Relaxed structures: BaCuSe2

Films of BaCuSe2 were cut with (001) or (100) faces. Each has the bulk's composition, and bare surfaces. Indices refer to the conventional cell of the ordered crystal (P4/nmm). The in-plane lattice was held at the bulk's, and all atoms relaxed.

BaCuSe2 (P4/nmm), relaxed in PBEsol (our DFT code):
{"group": "P4/nmm", "origin": 2, "cell": {"a": 4.559, "c": 9.394}, "sites": [["Ba", "2c", 0.25, 0.25, 0.7011], ["Cu", "2c", 0.25, 0.25, 0.1073], ["Se", "2a", 0.25, 0.75, 0], ["Se", "2c", 0.25, 0.25, 0.3593]]}

BaCuSe2 (P4/nmm), relaxed in r2SCAN+SOC (our DFT code):
{"group": "P4/nmm", "origin": 2, "cell": {"a": 4.643, "c": 9.503}, "sites": [["Ba", "2c", 0.25, 0.25, 0.6983], ["Cu", "2c", 0.25, 0.25, 0.1012], ["Se", "2a", 0.25, 0.75, 0], ["Se", "2c", 0.25, 0.25, 0.3544]]}

BaCuSe2 (P4/nmm), relaxed in rev-vdW-DF2 (CP2K):
{"group": "P4/nmm", "origin": 2, "cell": {"a": 4.678, "c": 9.574}, "sites": [["Ba", "2c", 0.25, 0.25, 0.6996], ["Cu", "2c", 0.25, 0.25, 0.1031], ["Se", "2a", 0.25, 0.75, 0], ["Se", "2c", 0.25, 0.25, 0.357]]}

The (001) surface of BaCuSe2 (P4/nmm), 9.4 Å film, relaxed in r2SCAN (our DFT code):
8
Lattice="4.6407 0 0 0 4.6407 0 0 0 19.7504" pbc="T T F"
Se 2.32 0 6.473
Ba 0 2.32 7.11
Cu 2.32 0 8.861
Se 0 0 9.875
Se 2.32 2.32 9.875
Cu 0 2.32 10.89
Ba 2.32 0 12.64
Se 0 2.32 13.277

The (001) surface of BaCuSe2 (P4/nmm), 9.4 Å film, relaxed in PBEsol (our DFT code):
8
Lattice="4.5586 0 0 0 4.5586 0 0 0 19.7504" pbc="T T F"
Se 2.279 0 6.464
Ba 0 2.279 7.164
Cu 2.279 0 8.819
Se 0 0 9.875
Se 2.279 2.279 9.875
Cu 0 2.279 10.932
Ba 2.279 0 12.587
Se 0 2.279 13.286

The (001) surface of BaCuSe2 (P4/nmm), 9.4 Å film, relaxed in r2SCAN+SOC (our DFT code):
8
Lattice="4.6434 0 0 0 4.6434 0 0 0 19.7504" pbc="T T F"
Se 2.322 0 6.48
Ba 0 2.322 7.119
Cu 2.322 0 8.868
Se 0 0 9.875
Se 2.322 2.322 9.875
Cu 0 2.322 10.882
Ba 2.322 0 12.632
Se 0 2.322 13.27

The (001) surface of BaCuSe2 (P4/nmm), 9.4 Å film, relaxed in rev-vdW-DF2 (CP2K):
8
Lattice="4.6676 0 0 0 4.6676 0 0 0 19.7504" pbc="T T F"
Se 2.334 0 6.405
Ba 0 2.334 7.093
Cu 2.334 0 8.813
Se 0 0 9.875
Se 2.334 2.334 9.875
Cu 0 2.334 10.937
Ba 2.334 0 12.658
Se 0 2.334 13.345

The (100) surface of BaCuSe2 (P4/nmm), 9.1 Å film, relaxed in r2SCAN (our DFT code):
16
Lattice="4.6407 0 0 0 9.5124 0 0 0 19.8381" pbc="T T F"
Se 0 3.444 6.37
Se 2.32 9.486 6.386
Cu 0 1.106 6.559
Ba 0 6.667 6.754
Ba 2.32 2.86 8.564
Cu 2.32 8.644 8.671
Se 0 0.013 8.818
Se 2.32 6.175 8.844
Se 0 3.338 10.994
Se 2.32 9.499 11.02
Cu 0 0.869 11.167
Ba 0 6.653 11.274
Ba 2.32 2.845 13.085
Cu 2.32 8.406 13.279
Se 0 0.026 13.452
Se 2.32 6.068 13.468

The (100) surface of BaCuSe2 (P4/nmm), 9.1 Å film, relaxed in PBEsol (our DFT code):
16
Lattice="4.5586 0 0 0 9.3938 0 0 0 19.8381" pbc="T T F"
Se 0 3.416 6.419
Se 2.279 9.372 6.455
Cu 0 1.093 6.595
Ba 0 6.584 6.813
Ba 2.279 2.783 8.583
Cu 2.279 8.463 8.699
Se 0 9.392 8.833
Se 2.279 6.047 8.885
Se 2.279 0.002 11.005
Se 0 3.347 10.954
Cu 0 0.931 11.139
Ba 0 6.611 11.255
Ba 2.279 2.81 13.025
Cu 2.279 8.3 13.243
Se 0 0.022 13.383
Se 2.279 5.978 13.419

The (100) surface of BaCuSe2 (P4/nmm), 9.1 Å film, relaxed in r2SCAN+SOC (our DFT code):
16
Lattice="4.6434 0 0 0 9.5028 0 0 0 19.8381" pbc="T T F"
Se 0 3.438 6.37
Se 2.322 9.471 6.378
Cu 0 1.099 6.555
Ba 0 6.664 6.754
Ba 2.322 2.853 8.563
Cu 2.322 8.637 8.668
Se 0 0.014 8.818
Se 2.322 6.169 8.845
Se 0 3.334 10.993
Se 2.322 9.489 11.02
Cu 0 0.865 11.17
Ba 0 6.649 11.275
Ba 2.322 2.839 13.084
Cu 2.322 8.404 13.283
Se 0 0.032 13.46
Se 2.322 6.065 13.468

The (100) surface of BaCuSe2 (P4/nmm), 9.1 Å film, relaxed in rev-vdW-DF2 (CP2K):
16
Lattice="4.6676 0 0 0 9.6015 0 0 0 19.8381" pbc="T T F"
Se 0 3.421 6.337
Se 2.334 9.493 6.324
Cu 0 1.041 6.497
Ba 0 6.671 6.743
Ba 2.334 2.822 8.546
Cu 2.334 8.651 8.64
Se 0 9.59 8.818
Se 2.334 6.172 8.877
Se 2.334 0.011 11.02
Se 0 3.429 10.961
Cu 0 0.951 11.198
Ba 0 6.779 11.292
Ba 2.334 2.931 13.095
Cu 2.334 8.561 13.341
Se 0 0.109 13.514
Se 2.334 6.18 13.501
